Relaxed structures from a DFT study of these cases:
- bis(acetylacetonato)dioxomolybdenum adsorbed on amorphous Si3N4 with 4.3 NH2 and 4.3 NH per nm²
- the reaction N-H* + MoO2(acac)2 → N-MoO2(acac)* + Hacac (MoO2(acac)2 = bis(acetylacetonato)dioxomolybdenum) on amorphous Si3N4 with 4.3 NH2 and 4.3 NH per nm²
- the reaction N-H* + MoO2(acac)2 → N-MoO(OH)(acac)2* (MoO2(acac)2 = bis(acetylacetonato)dioxomolybdenum) on amorphous Si3N4 with 4.3 NH2 and 4.3 NH per nm²

They can include metastable forms and reference structures, such as a clean host or a free molecule. Learned potentials proposed many of the starting structures, and made any amorphous part.

A slab (C10H70MoN92O6Si62), relaxed in r2SCAN+rVV10 with the first 78 atoms held:
241
Lattice="14.8504 0 0 -0.2059 15.6823 0 0 0 32.5" pbc="T T F"
H 13.02 4.703 6
H 5.492 12.544 6
H 11.577 2.737 6.169
H 2.224 5.796 6.18
H 4.048 10.578 6.169
H 9.546 13.637 6.18
H 4.895 0.087 6.398
H 6.408 2.757 6.418
H 12.217 7.928 6.398
H 13.73 10.598 6.418
H 0.223 4.558 6.589
H 7.545 12.399 6.589
H 4.157 3.87 6.727
H 11.479 11.711 6.727
H 0.017 7.137 6.786
H 7.34 14.978 6.786
Si 12.192 3.86 6.898
Si 4.664 11.701 6.898
H 9.923 7.277 7.009
H 2.395 15.118 7.009
H 13.265 0.943 7.178
H 5.736 8.784 7.178
N 12.342 7.451 7.282
N 4.814 15.292 7.282
H 1.965 1.413 7.474
N 8.97 2.868 7.483
N 0.587 4.529 7.536
Si 2.178 5.07 7.478
H 9.287 9.254 7.474
N 1.441 10.709 7.483
N 7.909 12.37 7.536
Si 9.501 12.911 7.478
N 3.631 4.099 7.553
H 8.647 6.42 7.608
H 5.314 6.986 7.606
N 10.953 11.94 7.553
H 1.118 14.262 7.608
H 12.636 14.827 7.606
Si 7.124 2.7 7.714
N 10.98 4.927 7.706
Si 14.446 10.541 7.714
N 3.452 12.768 7.706
N 5.484 6.014 7.828
N 12.807 13.855 7.828
Si 10.975 6.671 7.867
Si 13.918 7.426 7.882
Si 3.447 14.512 7.867
Si 6.389 15.267 7.882
N 8.33 5.551 8.019
N 0.802 13.392 8.019
N 13.073 3.293 8.276
N 5.545 11.134 8.276
N 2.119 1.667 8.433
Si 9.514 4.366 8.401
N 9.441 9.508 8.433
Si 1.986 12.207 8.401
N 6.909 1.189 8.522
Si 13.011 1.568 8.501
N 14.232 9.03 8.522
Si 5.483 9.41 8.501
Si 4.238 5.205 8.708
Si 11.56 13.046 8.708
Si 14.318 4.451 8.774
Si 6.811 5.541 8.783
N 2.79 6.118 8.84
Si 6.79 12.292 8.774
Si 14.133 13.382 8.783
N 10.112 13.959 8.84
Si 9.845 1.893 8.914
N 6.641 3.792 8.904
Si 2.317 9.734 8.914
N 13.964 11.633 8.904
N 11.346 1.037 8.985
N 3.818 8.878 8.985
N 14.023 6.166 9.137
N 6.495 14.007 9.137
N 10.729 7.092 9.543
N 3.201 14.934 9.543
Si 3.139 1.025 9.627
N 14.387 1.167 9.561
Si 0.961 2.193 9.616
Si 10.462 8.868 9.628
N 6.86 9.008 9.559
Si 8.285 10.035 9.616
N 9.854 3.391 9.786
Si 2.903 7.546 9.835
N 2.333 11.233 9.788
Si 10.225 15.387 9.839
N 9.028 0.71 9.893
N 1.5 8.549 9.889
N 4.622 1.684 9.999
Si 5.541 3.096 10.038
N 0.442 3.79 10.005
N 11.945 9.526 10.001
Si 12.868 10.936 10.042
N 7.769 11.632 9.998
Si 7.382 1.084 10.216
Si 14.704 8.926 10.217
N 4.678 4.535 10.343
N 6.425 6.384 10.316
N 12.001 12.375 10.344
N 13.742 14.226 10.32
N 2.147 1.862 10.806
Si 13.797 6.343 10.819
N 9.47 9.708 10.808
Si 6.271 14.184 10.824
Si 14.512 0.033 10.902
Si 6.987 7.873 10.896
N 6.786 2.483 11.096
Si 11.026 6.258 11.1
N 14.115 10.323 11.096
Si 3.493 14.099 11.101
N 13.677 7.951 11.248
N 6.357 0.112 11.253
N 12.511 5.32 11.262
N 4.98 13.167 11.27
Si 10.175 3.414 11.446
N 3.525 7.369 11.449
Si 5.723 5.369 11.51
Si 2.655 11.256 11.45
Si 13.047 13.204 11.515
N 10.842 15.213 11.459
Si 4.926 1.013 11.614
Si 0.698 4.346 11.628
N 0.392 5.984 11.601
N 8.426 7.31 11.621
Si 12.25 8.854 11.618
Si 8.027 12.183 11.621
N 7.715 13.817 11.593
N 0.895 15.146 11.62
N 11.699 2.658 11.82
N 9.954 5.093 11.759
N 4.186 10.505 11.825
N 2.425 12.935 11.763
N 11.078 7.668 12.143
N 3.546 15.513 12.14
N 2.305 4.326 12.239
N 9.631 12.173 12.242
N 13.695 0.759 12.27
Si 11.939 0.946 12.281
Si 2.691 2.663 12.253
N 6.161 8.588 12.262
Si 4.41 8.789 12.265
Si 10.015 10.506 12.262
Si 12.718 3.965 12.391
N 7.166 4.754 12.379
Si 8.521 5.784 12.427
Si 5.21 11.823 12.395
N 14.486 12.585 12.386
Si 0.988 13.619 12.43
N 9.082 2.654 12.521
Si 7.444 3.07 12.541
Si 3.104 5.925 12.534
H 0.464 6.468 12.488
N 1.56 10.489 12.516
Si 10.429 13.767 12.542
H 7.86 14.304 12.471
N 4.337 2.333 12.586
N 14.388 3.488 12.605
N 11.663 10.179 12.584
Si -0.082 10.895 12.554
N 6.873 11.306 12.583
Si 2.141 0.116 12.836
Si 9.469 7.959 12.842
N 4.753 5.657 12.892
N 12.079 13.505 12.901
Si 14.687 1.897 13.243
H 9.497 2.059 13.23
Si 7.168 9.721 13.22
H 1.981 9.912 13.237
N 1.619 1.703 13.31
N 8.943 9.544 13.317
H 4.805 2.62 13.439
H 12.116 10.413 13.462
H 5.082 5.189 13.725
H 12.407 13.016 13.721
N 9.455 14.335 13.828
N 11.345 0.942 13.918
N 2.191 6.464 13.869
N 9.004 6.638 13.883
N 3.794 8.77 13.892
N 1.471 14.484 13.883
N 6.742 2.503 14.034
N 12.179 4.402 13.976
H 11.289 4.888 13.971
N 14.072 10.296 14.025
N 4.782 12.408 13.959
H 2.04 7.442 14.063
H 3.851 12.782 14.073
H 6.823 1.508 14.213
H 1.46 5.879 14.241
H 14.143 9.301 14.214
H 9.553 15.269 14.196
H 11.658 0.126 14.435
H 11.767 1.742 14.387
H 3.948 7.898 14.386
H 4.254 9.504 14.423
H 8.977 13.684 14.428
H 12.84 4.981 14.483
H 9.588 6.261 14.616
H 2.049 14.101 14.617
H 5.039 11.821 14.742
H 7.097 2.997 14.843
N 6.523 9.635 14.831
N 14.065 1.844 14.851
H 14.342 10.798 14.861
O 14.302 6.905 15.047
H 6.394 8.676 15.136
H 14.212 0.96 15.323
H 14.419 2.595 15.434
H 2.134 2.679 15.409
H 7.134 10.086 15.503
H 11.739 3.296 16.062
O 0.776 4.777 16.281
C 2.334 3.015 16.434
C 1.96 4.452 16.588
H 3.375 2.826 16.687
Mo 14.521 6.669 16.724
H 3.811 8.493 16.688
O 13.013 5.364 16.895
O 1.551 7.308 16.916
C 2.923 5.382 17.037
H 1.688 2.413 17.081
C 11.631 3.496 17.134
C 2.696 6.74 17.113
H 10.732 4.107 17.25
H 3.924 5.026 17.237
C 3.792 7.7 17.438
H 4.763 7.211 17.487
O 13.82 8.023 17.455
C 12.814 4.284 17.577
H 11.521 2.572 17.697
H 3.575 8.177 18.396
C 13.605 3.885 18.64
O 0.137 5.791 18.678
H 13.354 2.962 19.14
C 14.635 4.685 19.172
H 1.554 4.018 20.12
C 0.52 4.24 20.399
H 0.077 3.36 20.859
H 0.555 5.061 21.117

A slab (C10H70MoN92O6Si62), relaxed in r2SCAN+rVV10 with the first 78 atoms held:
241
Lattice="14.8504 0 0 -0.2059 15.6823 0 0 0 32.5" pbc="T T F"
H 13.02 4.703 6
H 5.492 12.544 6
H 11.577 2.737 6.169
H 2.224 5.796 6.18
H 4.048 10.578 6.169
H 9.546 13.637 6.18
H 4.895 0.087 6.398
H 6.408 2.757 6.418
H 12.217 7.928 6.398
H 13.73 10.598 6.418
H 0.223 4.558 6.589
H 7.545 12.399 6.589
H 4.157 3.87 6.727
H 11.479 11.711 6.727
H 0.017 7.137 6.786
H 7.34 14.978 6.786
Si 12.192 3.86 6.898
Si 4.664 11.701 6.898
H 9.923 7.277 7.009
H 2.395 15.118 7.009
H 13.265 0.943 7.178
H 5.736 8.784 7.178
N 12.342 7.451 7.282
N 4.814 15.292 7.282
H 1.965 1.413 7.474
N 8.97 2.868 7.483
N 0.587 4.529 7.536
Si 2.178 5.07 7.478
H 9.287 9.254 7.474
N 1.441 10.709 7.483
N 7.909 12.37 7.536
Si 9.501 12.911 7.478
N 3.631 4.099 7.553
H 8.647 6.42 7.608
H 5.314 6.986 7.606
N 10.953 11.94 7.553
H 1.118 14.262 7.608
H 12.636 14.827 7.606
Si 7.124 2.7 7.714
N 10.98 4.927 7.706
Si 14.446 10.541 7.714
N 3.452 12.768 7.706
N 5.484 6.014 7.828
N 12.807 13.855 7.828
Si 10.975 6.671 7.867
Si 13.918 7.426 7.882
Si 3.447 14.512 7.867
Si 6.389 15.267 7.882
N 8.33 5.551 8.019
N 0.802 13.392 8.019
N 13.073 3.293 8.276
N 5.545 11.134 8.276
N 2.119 1.667 8.433
Si 9.514 4.366 8.401
N 9.441 9.508 8.433
Si 1.986 12.207 8.401
N 6.909 1.189 8.522
Si 13.011 1.568 8.501
N 14.232 9.03 8.522
Si 5.483 9.41 8.501
Si 4.238 5.205 8.708
Si 11.56 13.046 8.708
Si 14.318 4.451 8.774
Si 6.811 5.541 8.783
N 2.79 6.118 8.84
Si 6.79 12.292 8.774
Si 14.133 13.382 8.783
N 10.112 13.959 8.84
Si 9.845 1.893 8.914
N 6.641 3.792 8.904
Si 2.317 9.734 8.914
N 13.964 11.633 8.904
N 11.346 1.037 8.985
N 3.818 8.878 8.985
N 14.023 6.166 9.137
N 6.495 14.007 9.137
N 10.729 7.092 9.543
N 3.201 14.934 9.543
Si 3.139 1.025 9.627
N 14.389 1.171 9.557
Si 0.963 2.195 9.615
Si 10.458 8.87 9.636
N 6.859 9.004 9.558
Si 8.281 10.031 9.614
N 9.859 3.392 9.788
Si 2.903 7.546 9.839
N 2.331 11.231 9.788
Si 10.224 15.386 9.837
N 9.028 0.71 9.892
N 1.5 8.55 9.892
N 4.622 1.685 9.998
Si 5.543 3.095 10.039
N 0.445 3.791 10.001
N 11.933 9.543 10.037
Si 12.876 10.94 10.042
N 7.766 11.626 9.989
Si 7.381 1.082 10.216
Si 14.704 8.927 10.219
N 4.678 4.534 10.345
N 6.424 6.384 10.318
N 12.004 12.374 10.343
N 13.733 14.233 10.313
N 2.148 1.865 10.808
Si 13.799 6.343 10.822
N 9.462 9.702 10.809
Si 6.27 14.182 10.825
Si 14.509 0.034 10.89
Si 6.988 7.873 10.899
N 6.79 2.482 11.094
Si 11.026 6.261 11.108
N 14.119 10.326 11.092
Si 3.497 14.094 11.099
N 13.676 7.95 11.244
N 6.355 0.111 11.252
N 12.512 5.322 11.279
N 4.979 13.161 11.268
Si 10.182 3.414 11.448
Si 5.724 5.368 11.511
N 3.519 7.368 11.459
Si 2.651 11.252 11.453
Si 13.036 13.216 11.511
N 10.839 15.214 11.457
Si 4.926 1.011 11.612
Si 0.704 4.342 11.624
N 0.393 5.977 11.596
N 8.43 7.305 11.618
Si 12.26 8.857 11.636
Si 8.029 12.182 11.606
N 7.711 13.814 11.59
N 0.89 15.15 11.613
N 11.706 2.653 11.821
N 9.959 5.092 11.767
N 4.18 10.5 11.827
N 2.424 12.933 11.757
N 3.546 15.51 12.137
N 2.308 4.329 12.242
N 11.082 7.669 12.155
N 9.643 12.175 12.181
N 13.688 0.751 12.259
Si 11.937 0.94 12.267
Si 2.693 2.663 12.259
N 6.167 8.589 12.267
Si 4.418 8.789 12.274
Si 10.022 10.513 12.256
Si 12.733 3.968 12.393
N 7.167 4.75 12.38
Si 8.521 5.782 12.43
Si 5.216 11.816 12.396
N 14.478 12.59 12.361
Si 0.985 13.618 12.411
N 9.087 2.658 12.524
Si 7.446 3.066 12.541
Si 3.108 5.923 12.542
H 0.526 6.476 12.468
N 1.556 10.497 12.53
Si 10.421 13.758 12.534
H 7.859 14.281 12.482
N 4.34 2.333 12.584
N 14.399 3.466 12.592
N 11.686 10.177 12.64
Si -0.09 10.899 12.556
N 6.88 11.304 12.575
Si 2.144 0.115 12.827
Si 9.465 7.962 12.841
N 4.757 5.659 12.898
N 12.074 13.519 12.905
Si 14.699 1.876 13.218
H 9.487 2.032 13.212
Si 7.178 9.726 13.236
H 1.978 9.865 13.203
N 1.622 1.699 13.314
N 8.957 9.547 13.313
H 4.8 2.596 13.449
H 11.772 10.023 13.641
H 5.089 5.183 13.724
H 12.323 12.909 13.672
N 9.41 14.329 13.799
N 11.352 0.908 13.913
N 2.158 6.464 13.856
N 8.996 6.643 13.882
N 3.807 8.768 13.907
N 1.48 14.474 13.871
N 6.746 2.488 14.027
N 12.281 4.497 13.976
N 4.79 12.381 13.966
H 11.305 4.725 14.111
N 14.205 10.229 14.051
H 3.839 12.687 14.114
H 6.832 1.494 14.208
H 2.148 7.417 14.181
H 9.545 15.255 14.178
H 11.638 0.067 14.407
H 11.745 1.695 14.421
H 1.575 5.823 14.368
H 4.047 7.925 14.418
H 4.22 9.543 14.419
H 9.083 13.646 14.466
H 9.551 6.27 14.638
H 13.46 10.685 14.56
H 2.109 14.083 14.559
H 12.615 3.905 14.726
H 0.106 10.043 14.702
H 5.125 11.824 14.741
N 14.08 1.765 14.842
H 7.066 2.99 14.846
H 11.986 7.092 14.818
H 13.46 8.014 14.753
N 6.552 9.645 14.843
O 10.597 11.723 14.94
H 13.873 0.805 15.093
H 6.365 8.695 15.142
C 12.779 7.502 15.445
H -0.173 13.7 15.374
H 14.751 2.116 15.515
H 7.195 10.049 15.52
H 13.301 6.691 15.947
O 11.457 9.387 15.863
H 0.262 12.262 16.322
C 14.557 13.197 16.343
C 12.244 8.511 16.393
Mo 10.547 11.084 16.515
O 12.703 11.752 16.61
C 13.112 12.94 16.605
O 8.968 10.522 16.763
C 12.263 14.058 16.834
H 12.702 15.045 16.779
H 9.267 15.199 16.938
H 0.125 13.871 17.093
C 10.957 13.961 17.252
O 10.316 12.841 17.422
H 10.925 0.408 17.451
C 10.149 15.173 17.582
C 12.589 8.501 17.739
H 13.262 7.729 18.083
O 11.264 10.337 18.376
H 9.79 15.103 18.611
C 12.075 9.409 18.673
C 12.459 9.311 20.117
H 13.103 8.459 20.318
H 12.971 10.231 20.407
H 11.555 9.245 20.724

A slab (H56N92Si62), relaxed in r2SCAN+rVV10 with the first 78 atoms held:
210
Lattice="14.8504 0 0 -0.2059 15.6823 0 0 0 32.5" pbc="T T F"
H 13.02 4.703 6
H 5.492 12.544 6
H 11.577 2.737 6.169
H 2.224 5.796 6.18
H 4.048 10.578 6.169
H 9.546 13.637 6.18
H 4.895 0.087 6.398
H 6.408 2.757 6.418
H 12.217 7.928 6.398
H 13.73 10.598 6.418
H 0.223 4.558 6.589
H 7.545 12.399 6.589
H 4.157 3.87 6.727
H 11.479 11.711 6.727
H 0.017 7.137 6.786
H 7.34 14.978 6.786
Si 12.192 3.86 6.898
Si 4.664 11.701 6.898
H 9.923 7.277 7.009
H 2.395 15.118 7.009
H 13.265 0.943 7.178
H 5.736 8.784 7.178
N 12.342 7.451 7.282
N 4.814 15.292 7.282
H 1.965 1.413 7.474
N 8.97 2.868 7.483
N 0.587 4.529 7.536
Si 2.178 5.07 7.478
H 9.287 9.254 7.474
N 1.441 10.709 7.483
N 7.909 12.37 7.536
Si 9.501 12.911 7.478
N 3.631 4.099 7.553
H 8.647 6.42 7.608
H 5.314 6.986 7.606
N 10.953 11.94 7.553
H 1.118 14.262 7.608
H 12.636 14.827 7.606
Si 7.124 2.7 7.714
N 10.98 4.927 7.706
Si 14.446 10.541 7.714
N 3.452 12.768 7.706
N 5.484 6.014 7.828
N 12.807 13.855 7.828
Si 10.975 6.671 7.867
Si 13.918 7.426 7.882
Si 3.447 14.512 7.867
Si 6.389 15.267 7.882
N 8.33 5.551 8.019
N 0.802 13.392 8.019
N 13.073 3.293 8.276
N 5.545 11.134 8.276
N 2.119 1.667 8.433
Si 9.514 4.366 8.401
N 9.441 9.508 8.433
Si 1.986 12.207 8.401
N 6.909 1.189 8.522
Si 13.011 1.568 8.501
N 14.232 9.03 8.522
Si 5.483 9.41 8.501
Si 4.238 5.205 8.708
Si 11.56 13.046 8.708
Si 14.318 4.451 8.774
Si 6.811 5.541 8.783
N 2.79 6.118 8.84
Si 6.79 12.292 8.774
Si 14.133 13.382 8.783
N 10.112 13.959 8.84
Si 9.845 1.893 8.914
N 6.641 3.792 8.904
Si 2.317 9.734 8.914
N 13.964 11.633 8.904
N 11.346 1.037 8.985
N 3.818 8.878 8.985
N 14.023 6.166 9.137
N 6.495 14.007 9.137
N 10.729 7.092 9.543
N 3.201 14.934 9.543
Si 3.139 1.027 9.628
N 14.387 1.167 9.561
Si 0.962 2.192 9.616
Si 10.462 8.868 9.627
N 6.859 9.011 9.561
Si 8.285 10.035 9.617
N 9.865 3.388 9.785
Si 2.902 7.545 9.837
N 2.334 11.232 9.787
Si 10.224 15.387 9.838
N 9.027 0.707 9.888
N 1.5 8.55 9.89
N 4.623 1.684 9.999
Si 5.542 3.096 10.039
N 0.448 3.79 9.995
N 11.946 9.524 10
Si 12.866 10.937 10.039
N 7.772 11.632 9.996
Si 7.383 1.085 10.217
Si 14.705 8.927 10.217
N 4.677 4.535 10.343
N 6.419 6.387 10.316
N 12 12.375 10.344
N 13.743 14.226 10.317
N 2.148 1.867 10.808
Si 13.8 6.345 10.823
N 9.473 9.708 10.808
Si 6.27 14.185 10.823
Si 14.512 0.032 10.898
Si 6.984 7.875 10.897
N 6.788 2.483 11.095
Si 11.017 6.259 11.097
N 14.113 10.325 11.094
Si 3.494 14.102 11.101
N 6.358 0.112 11.253
N 12.508 5.332 11.282
N 13.682 7.954 11.256
N 4.98 13.166 11.269
Si 10.183 3.418 11.45
Si 2.658 11.259 11.449
Si 5.721 5.37 11.511
N 3.516 7.371 11.458
Si 13.043 13.21 11.511
N 10.84 15.21 11.458
Si 4.928 1.015 11.615
Si 0.702 4.339 11.619
N 0.393 5.974 11.591
N 8.422 7.314 11.621
Si 12.25 8.854 11.616
Si 8.028 12.182 11.619
N 7.716 13.816 11.591
N 0.897 15.151 11.618
N 9.941 5.097 11.732
N 11.712 2.662 11.83
N 4.183 10.506 11.834
N 2.425 12.937 11.759
N 11.079 7.666 12.149
N 3.547 15.514 12.142
N 2.307 4.33 12.24
N 9.631 12.17 12.241
N 13.687 0.745 12.267
Si 11.936 0.949 12.277
Si 2.691 2.664 12.261
N 6.159 8.588 12.266
Si 4.41 8.79 12.274
Si 10.013 10.503 12.264
Si 12.728 3.98 12.399
N 7.16 4.754 12.375
Si 8.519 5.782 12.42
Si 5.212 11.826 12.398
N 14.486 12.594 12.379
Si 0.99 13.625 12.427
N 9.081 2.644 12.505
Si 7.447 3.07 12.539
Si 3.102 5.924 12.537
H 0.545 6.46 12.469
N 1.558 10.491 12.512
Si -0.079 10.911 12.54
Si 10.426 13.765 12.542
H 7.852 14.306 12.469
N 4.34 2.338 12.584
N 14.396 3.463 12.578
N 11.663 10.176 12.586
N 6.874 11.305 12.58
Si 2.143 0.119 12.841
Si 9.465 7.952 12.847
N 4.752 5.664 12.9
N 12.077 13.503 12.898
Si 14.693 1.881 13.224
Si 7.168 9.722 13.223
H 1.97 9.904 13.229
N 1.62 1.704 13.317
H 9.504 2.102 13.25
N 8.944 9.54 13.318
H 4.798 2.594 13.452
H 12.122 10.43 13.454
H 5.081 5.165 13.714
H 12.407 13.022 13.722
N 2.122 6.485 13.826
N 9.467 14.315 13.845
N 11.323 0.936 13.906
N 12.178 4.518 13.945
N 9.013 6.624 13.878
N 3.809 8.763 13.911
N 1.469 14.483 13.88
N 6.752 2.507 14.032
H 11.929 5.492 14.029
N 14.08 10.338 14.032
N 4.792 12.42 13.958
H 3.88 12.838 14.072
H 6.867 1.522 14.242
H 2.216 7.417 14.199
H 14.237 9.36 14.246
H 9.492 15.263 14.183
H 11.585 0.115 14.44
H 11.675 1.745 14.409
H 1.694 5.819 14.448
H 4.09 7.928 14.415
H 4.211 9.546 14.417
H 8.919 13.672 14.392
H 9.622 6.2 14.564
H 2.032 14.106 14.628
N 14.051 1.823 14.831
H 7.048 3.04 14.84
H 12.678 4.19 14.758
N 6.524 9.657 14.832
H 14.35 10.886 14.839
H 5.04 11.845 14.751
H 13.868 0.882 15.157
H 6.398 8.709 15.167
H 14.669 2.263 15.503
H 7.122 10.134 15.496

A slab (H56N92Si62), relaxed in r2SCAN+rVV10 with the first 78 atoms held:
210
Lattice="14.8504 0 0 -0.2059 15.6823 0 0 0 32.5" pbc="T T F"
H 13.02 4.703 6
H 5.492 12.544 6
H 11.577 2.737 6.169
H 2.224 5.796 6.18
H 4.048 10.578 6.169
H 9.546 13.637 6.18
H 4.895 0.087 6.398
H 6.408 2.757 6.418
H 12.217 7.928 6.398
H 13.73 10.598 6.418
H 0.223 4.558 6.589
H 7.545 12.399 6.589
H 4.157 3.87 6.727
H 11.479 11.711 6.727
H 0.017 7.137 6.786
H 7.34 14.978 6.786
Si 12.192 3.86 6.898
Si 4.664 11.701 6.898
H 9.923 7.277 7.009
H 2.395 15.118 7.009
H 13.265 0.943 7.178
H 5.736 8.784 7.178
N 12.342 7.451 7.282
N 4.814 15.292 7.282
H 1.965 1.413 7.474
N 8.97 2.868 7.483
N 0.587 4.529 7.536
Si 2.178 5.07 7.478
H 9.287 9.254 7.474
N 1.441 10.709 7.483
N 7.909 12.37 7.536
Si 9.501 12.911 7.478
N 3.631 4.099 7.553
H 8.647 6.42 7.608
H 5.314 6.986 7.606
N 10.953 11.94 7.553
H 1.118 14.262 7.608
H 12.636 14.827 7.606
Si 7.124 2.7 7.714
N 10.98 4.927 7.706
Si 14.446 10.541 7.714
N 3.452 12.768 7.706
N 5.484 6.014 7.828
N 12.807 13.855 7.828
Si 10.975 6.671 7.867
Si 13.918 7.426 7.882
Si 3.447 14.512 7.867
Si 6.389 15.267 7.882
N 8.33 5.551 8.019
N 0.802 13.392 8.019
N 13.073 3.293 8.276
N 5.545 11.134 8.276
N 2.119 1.667 8.433
Si 9.514 4.366 8.401
N 9.441 9.508 8.433
Si 1.986 12.207 8.401
N 6.909 1.189 8.522
Si 13.011 1.568 8.501
N 14.232 9.03 8.522
Si 5.483 9.41 8.501
Si 4.238 5.205 8.708
Si 11.56 13.046 8.708
Si 14.318 4.451 8.774
Si 6.811 5.541 8.783
N 2.79 6.118 8.84
Si 6.79 12.292 8.774
Si 14.133 13.382 8.783
N 10.112 13.959 8.84
Si 9.845 1.893 8.914
N 6.641 3.792 8.904
Si 2.317 9.734 8.914
N 13.964 11.633 8.904
N 11.346 1.037 8.985
N 3.818 8.878 8.985
N 14.023 6.166 9.137
N 6.495 14.007 9.137
N 10.729 7.092 9.543
N 3.201 14.934 9.543
Si 3.139 1.027 9.628
N 14.388 1.168 9.56
Si 0.962 2.194 9.616
Si 10.461 8.867 9.628
N 6.86 9.009 9.56
Si 8.285 10.035 9.616
N 9.862 3.391 9.788
Si 2.902 7.545 9.838
N 2.333 11.232 9.788
Si 10.224 15.386 9.838
N 9.028 0.709 9.891
N 1.5 8.55 9.891
N 4.623 1.684 9.998
Si 5.543 3.096 10.039
N 0.448 3.791 9.996
N 11.946 9.524 9.998
Si 12.865 10.936 10.039
N 7.771 11.632 9.996
Si 7.382 1.084 10.216
Si 14.705 8.926 10.216
N 4.678 4.534 10.344
N 6.42 6.386 10.316
N 12 12.375 10.343
N 13.742 14.227 10.316
N 2.148 1.867 10.807
Si 13.797 6.344 10.822
N 9.471 9.707 10.807
Si 6.27 14.185 10.823
Si 14.514 0.032 10.897
Si 6.985 7.873 10.896
N 6.789 2.483 11.095
Si 11.022 6.259 11.101
N 14.112 10.324 11.095
Si 3.494 14.101 11.101
N 6.357 0.112 11.254
N 12.508 5.325 11.269
N 13.68 7.953 11.254
N 4.979 13.166 11.269
Si 10.185 3.417 11.451
Si 5.721 5.369 11.511
N 3.517 7.369 11.458
Si 2.657 11.258 11.451
Si 13.044 13.21 11.511
N 10.839 15.211 11.458
Si 4.926 1.013 11.615
Si 0.705 4.341 11.619
N 0.393 5.976 11.591
N 8.426 7.31 11.617
Si 12.248 8.854 11.614
Si 8.027 12.182 11.619
N 7.716 13.817 11.591
N 0.898 15.151 11.616
N 11.711 2.663 11.834
N 9.953 5.095 11.76
N 4.183 10.505 11.834
N 2.425 12.936 11.759
N 11.075 7.672 12.142
N 3.547 15.513 12.141
N 2.308 4.33 12.239
N 9.631 12.171 12.238
N 13.69 0.747 12.265
Si 11.939 0.947 12.274
Si 2.691 2.664 12.261
N 6.161 8.588 12.264
Si 4.41 8.789 12.274
Si 10.013 10.505 12.261
Si 12.738 3.984 12.398
N 7.164 4.753 12.376
Si 8.518 5.784 12.426
Si 5.211 11.825 12.398
N 14.486 12.594 12.376
Si 0.99 13.625 12.426
N 9.085 2.652 12.516
Si 7.447 3.069 12.541
Si 3.104 5.923 12.542
H 0.525 6.466 12.469
N 1.557 10.493 12.516
Si -0.081 10.91 12.541
Si 10.426 13.764 12.541
H 7.851 14.304 12.47
N 4.34 2.336 12.585
N 14.401 3.465 12.58
N 11.662 10.177 12.584
N 6.873 11.306 12.579
Si 2.143 0.118 12.84
Si 9.465 7.959 12.841
N 4.755 5.661 12.898
N 12.077 13.503 12.898
Si 14.695 1.882 13.223
H 9.498 2.065 13.232
Si 7.167 9.723 13.223
H 1.972 9.905 13.231
N 1.62 1.703 13.316
N 8.942 9.544 13.316
H 4.8 2.603 13.449
H 12.123 10.445 13.447
H 5.085 5.179 13.721
H 12.407 13.018 13.72
N 9.463 14.313 13.843
N 11.334 0.921 13.908
N 2.15 6.466 13.852
N 8.996 6.641 13.88
N 3.802 8.763 13.906
N 1.467 14.482 13.879
N 6.747 2.503 14.03
N 12.316 4.58 13.957
N 14.066 10.344 14.029
N 4.789 12.42 13.958
H 11.402 4.996 14.067
H 3.875 12.833 14.071
H 6.828 1.511 14.224
H 2.147 7.417 14.182
H 14.141 9.352 14.222
H 9.49 15.258 14.19
H 11.583 0.079 14.416
H 11.742 1.697 14.421
H 1.575 5.825 14.372
H 4.035 7.915 14.411
H 4.217 9.531 14.425
H 8.925 13.664 14.393
H 9.561 6.264 14.626
H 2.03 14.106 14.628
H 12.558 4 14.748
H 5.035 11.841 14.749
N 14.05 1.817 14.831
H 7.063 3.012 14.846
N 6.52 9.655 14.83
H 14.381 10.851 14.846
H 13.912 0.871 15.164
H 6.38 8.707 15.159
H 14.649 2.29 15.498
H 7.118 10.124 15.5
